Relaxed surfaces of ZnLiAlSb2 (P-4m2)

Miller indices refer to the conventional cell with roughly a = 4.4 Å, c = 6.4 Å. A slab's termination, or an adsorbate's site, needn't be the most stable one. Unless it was free, the lattice is the bulk crystal's, which may come from another functional.

A (112) slab (6 Al, 6 Li, 12 Sb and 6 Zn atoms), relaxed in r2SCAN:
30
Lattice="6.1997 0 0 0 8.87 0 0 0 25.4115" pbc="T T F"
Li 2.947 4.387 6.931
Sb 4.514 6.737 6.945
Sb 4.728 2.338 7.025
Al 5.759 0.036 7.703
Zn 5.879 4.642 7.754
Sb 1.638 0.122 9.338
Li 0.117 2.396 9.345
Zn 3.226 2.367 9.305
Al 3.221 6.806 9.299
Sb 1.694 4.62 9.459
Sb 4.732 6.832 11.544
Zn 0.085 0.211 11.625
Li 3.149 0.175 11.62
Sb 4.707 2.43 11.599
Al 0.068 4.624 11.618
Al 3.168 2.486 13.794
Sb 1.607 4.68 13.812
Li 0.05 6.935 13.792
Zn 3.185 6.899 13.787
Sb 1.632 0.278 13.867
Sb 4.794 2.49 15.952
Al 0.122 0.304 16.113
Zn 0.126 4.743 16.106
Li 3.217 4.714 16.067
Sb 4.738 6.987 16.074
Zn 2.779 2.468 17.657
Al 2.659 7.074 17.708
Sb 1.629 4.772 18.387
Sb 1.415 0.373 18.467
Li 6.047 2.723 18.48

A (100) slab (8 Al, 8 Li, 16 Sb and 8 Zn atoms), relaxed in r2SCAN:
40
Lattice="4.3839 0 0 0 12.687 0 0 0 31.8154" pbc="T T F"
Sb 0 4.759 6.907
Li 2.192 6.599 6.964
Al 2.192 3.664 7.84
Sb 2.192 7.98 9.184
Sb 2.192 1.531 9.357
Zn 0 6.427 9.371
Zn 0 0.226 9.792
Li 2.192 6.312 11.343
Al 2.192 9.374 11.394
Sb 0 4.648 11.513
Sb 0 10.963 11.541
Al 2.192 3.108 11.615
Li 2.192 12.569 11.694
Zn 0 6.279 13.676
Sb 2.192 7.896 13.651
Sb 2.192 1.549 13.788
Zn 0 12.627 13.766
Li 2.192 6.267 15.824
Al 2.192 9.442 15.836
Sb 0 4.653 15.896
Sb 0 10.997 15.92
Al 2.192 3.098 15.979
Li 2.192 12.611 15.991
Zn 0 6.284 18.049
Sb 2.192 7.893 18.027
Zn 0 12.623 18.139
Sb 2.192 1.553 18.164
Li 2.192 6.226 20.121
Al 2.192 9.451 20.201
Sb 0 4.62 20.275
Sb 0 10.991 20.303
Al 2.192 3.03 20.421
Li 2.192 12.656 20.472
Zn 0 6.569 22.023
Zn 0 0.083 22.444
Sb 2.192 7.874 22.458
Sb 2.192 1.636 22.631
Al 2.192 10.007 23.975
Li 2.192 0.256 24.852
Sb 0 11.103 24.908

A (113) slab (12 Al, 12 Li, 24 Sb and 12 Zn atoms), relaxed in r2SCAN:
60
Lattice="6.1997 0 0 0 22.5142 0 0 0 24.7608" pbc="T T F"
Sb 4.401 11.067 7.344
Sb 1.39 22.132 7.259
Li 4.142 21.58 7.457
Sb 1.635 4.001 8.233
Zn 6.179 9.532 8.169
Sb 4.824 15.318 8.336
Al 2.539 1.55 8.471
Al 5.794 12.937 8.58
Li 3.092 17.425 8.612
Li 0.025 6.075 8.678
Sb 4.778 19.57 9.21
Zn 2.909 5.94 9.36
Sb 1.752 8.308 9.485
Zn 6.07 17.35 9.483
Al 0.297 21.6 9.604
Al 3.283 10.542 9.746
Sb 4.77 1.295 9.998
Sb 1.683 12.649 10.201
Zn 0.13 3.516 10.481
Li 3.262 3.495 10.548
Zn 3.335 14.856 10.588
Li 0.189 14.907 10.658
Sb 4.86 5.759 11.094
Sb 1.856 17.034 11.164
Al 3.367 19.25 11.438
Al 0.089 7.994 11.585
Sb 1.701 21.328 11.901
Sb 4.736 10.139 11.991
Li 0.025 0.935 12.261
Zn 3.25 0.979 12.277
Zn 0.151 12.306 12.484
Li 3.125 12.35 12.5
Sb 1.636 3.146 12.769
Sb 4.8 14.471 12.86
Al 3.189 5.29 13.176
Al 0.267 16.549 13.323
Sb 4.956 18.765 13.597
Sb 1.76 7.526 13.667
Li 3.289 20.892 14.102
Li 0.162 9.79 14.213
Zn 0.236 20.943 14.172
Zn 3.23 9.769 14.279
Sb 4.783 0.636 14.56
Sb 1.67 11.989 14.763
Al 0.183 2.743 15.015
Al 3.397 14.199 15.157
Sb 4.852 4.976 15.276
Zn 2.97 18.449 15.278
Zn 6.009 7.344 15.401
Sb 1.678 16.229 15.55
Li 3.125 7.209 16.083
Li 6.192 18.373 16.148
Al 2.694 0.348 16.181
Al 5.638 11.734 16.29
Sb 1.724 20.48 16.425
Sb 4.735 9.284 16.528
Zn 3.08 3.752 16.592
Li 1.042 14.218 17.303
Sb 1.301 2.218 17.417
Sb 4.49 13.667 17.502

A (001) slab (4 Al, 4 Li, 8 Sb and 4 Zn atoms), relaxed in r2SCAN:
20
Lattice="6.1997 0 0 0 6.1997 0 0 0 26.967" pbc="T T F"
Li 3.1 0 7.248
Zn 0 0 8.721
Sb 1.765 1.78 8.693
Sb 4.435 4.419 8.693
Al 3.1 0 10.301
Al 0 3.1 10.275
Sb 4.688 1.535 11.866
Sb 1.512 4.665 11.866
Zn 3.1 3.1 13.439
Zn 0 0 13.528
Li 3.1 0 13.461
Li 0 3.1 13.506
Sb 1.588 1.565 15.101
Sb 4.612 4.635 15.101
Al 3.1 0 16.692
Al 0 3.1 16.666
Zn 3.1 3.1 18.246
Sb 4.864 1.32 18.274
Sb 1.335 4.88 18.274
Li 0 3.1 19.719
